Computed properties of Na6TePo2 (Immm)

This crystal was built from Na6SePo2 (Immm; itself a constructed crystal) by replacing Se by Te.

Method
Our DFT code relaxed the cell in r2SCAN, with our DFT code's soft PAW datasets, plane waves to 600 eV, Gaussian smearing of 0.02 eV. That geometry also served for PBEsol+SOC (VASP). A copy was also relaxed with PBEsol (our DFT code) and r2SCAN+SOC (our DFT code).

Computing times, on virtual CPUs of a shared AMD EPYC server
Method | k-points | One run
r2SCAN (our DFT code) | 5×5×5 | 97 s on 1 CPU
PBEsol (our DFT code) | 5×5×5 | 66 s on 1 CPU
PBEsol+SOC (VASP) | 5×5×5 | not given
r2SCAN+SOC (our DFT code) | 5×5×5 | 70 s on 6 CPUs
TASK (VASP) | 5×5×5 | not given
HSE06 (VASP) | 3×3×3 | not given
DD-r2SCANH (our DFT code) | 3×3×3 | 76 s on 2 CPUs
One run is the wall time to compute the 9-atom cell from scratch, at fixed geometry with those k-points, plus any analysis of its bands, orbitals and charges, which differs between methods. One run of DD-r2SCANH (our DFT code) leaves out the run for its permittivity.

Spin-orbit coupling splits the 6p bands of Po by 2 eV or more, so the gaps, masses and densities of states of a method without it are rough.

Properties
Property | r2SCAN | PBEsol | r2SCAN+SOC | PBEsol+SOC
Band gap (eV) | 2.04 | 1.44 | 1.47 | 0.87
Formation energy (eV/atom) | −1.023 | −0.801 | −0.967 | n/a
Volume per atom (Å³) | 33.75 | 33.34 | 33.84 | n/a
Mean static permittivity | 7.4 | 8.4 | n/a | n/a
Bulk modulus (GPa) | n/a | 19 | n/a | n/a
Harmonic-mean electron mass (m_e) | 0.195 | 0.160 | 0.179 | n/a
Harmonic-mean hole mass (m_e) | n/a | n/a | 0.46 | n/a

In r2SCAN the gap is direct; the valence edge is mainly Po p. TASK in the program VASP disagrees on the harmonic-mean hole mass, giving 1.48 m_e. The hybrid DD-r2SCANH in our DFT code disagrees on the band gap, giving 3.06 eV.

Stability
At 0 K, r2SCAN finds no imaginary vibration at the zone centre.

Structure
{"space_group": "Immm (No. 71)", "abc_angstrom": [5.23, 7.402, 15.691], "angles": [90, 90, 90], "sites": [["Na", "4g", 0, 0.2555, 0], ["Na", "8l", 0, 0.2472, 0.3355], ["Te", "2c", 0, 0, 0.5], ["Po", "4i", 0, 0, 0.1662]]}